Relaxed crystal structures

MgCd2ZnS4 (I-42m), relaxed in r2SCAN+rVV10:
{"group": "I-42m", "cell": {"a": 5.674, "c": 11.366}, "sites": [["Mg", "2a", 0, 0, 0], ["Zn", "2b", 0, 0, 0.5], ["Cd", "4d", 0, 0.5, 0.25], ["S", "8i", 0.2579, 0.2579, 0.1151]]}

MgHgCd2Te4 (I-42m), relaxed in r2SCAN+rVV10:
{"group": "I-42m", "cell": {"a": 6.492, "c": 13.026}, "sites": [["Mg", "2a", 0, 0, 0], ["Hg", "2b", 0, 0, 0.5], ["Cd", "4d", 0, 0.5, 0.25], ["Te", "8i", 0.2465, 0.2465, 0.1241]]}

Mg3CdS4 (I-42m), relaxed in r2SCAN+rVV10:
{"group": "I-42m", "cell": {"a": 5.697, "c": 11.383}, "sites": [["Mg", "2a", 0, 0, 0], ["Cd", "2b", 0, 0, 0.5], ["Mg", "4d", 0, 0.5, 0.25], ["S", "8i", 0.2424, 0.2424, 0.1284]]}

Mg3CdS4 (P-4m2), relaxed in r2SCAN+rVV10:
{"group": "P-4m2", "cell": {"a": 4.034, "c": 11.365}, "sites": [["Cd", "1a", 0, 0, 0], ["Mg", "1d", 0, 0, 0.5], ["Mg", "2f", 0.5, 0.5, 0.2554], ["S", "2g", 0, 0.5, 0.1343], ["S", "2g", 0, 0.5, 0.6224]]}

Mg2HgCdS4 (P-4m2), relaxed in r2SCAN+rVV10:
{"group": "P-4m2", "cell": {"a": 4.09, "c": 11.399}, "sites": [["Cd", "1a", 0, 0, 0], ["Hg", "1d", 0, 0, 0.5], ["Mg", "2f", 0.5, 0.5, 0.2492], ["S", "2g", 0, 0.5, 0.1314], ["S", "2g", 0, 0.5, 0.6339]]}

MgHgCd2Te4 (I-42m), relaxed in r2SCANh:
{"group": "I-42m", "cell": {"a": 6.528, "c": 13.087}, "sites": [["Mg", "2a", 0, 0, 0], ["Hg", "2b", 0, 0, 0.5], ["Cd", "4d", 0, 0.5, 0.25], ["Te", "8i", 0.247, 0.247, 0.124]]}

Mg2Hg2CdSe5 (I-4m2), relaxed in r2SCAN+rVV10:
{"group": "I-4m2", "cell": {"a": 4.291, "c": 30.018}, "sites": [["Cd", "2a", 0, 0, 0], ["Mg", "4e", 0, 0, 0.4014], ["Hg", "4e", 0, 0, 0.1979], ["Se", "4f", 0, 0.5, 0.0516], ["Se", "4f", 0, 0.5, 0.8546], ["Se", "2c", 0, 0.5, 0.25]]}
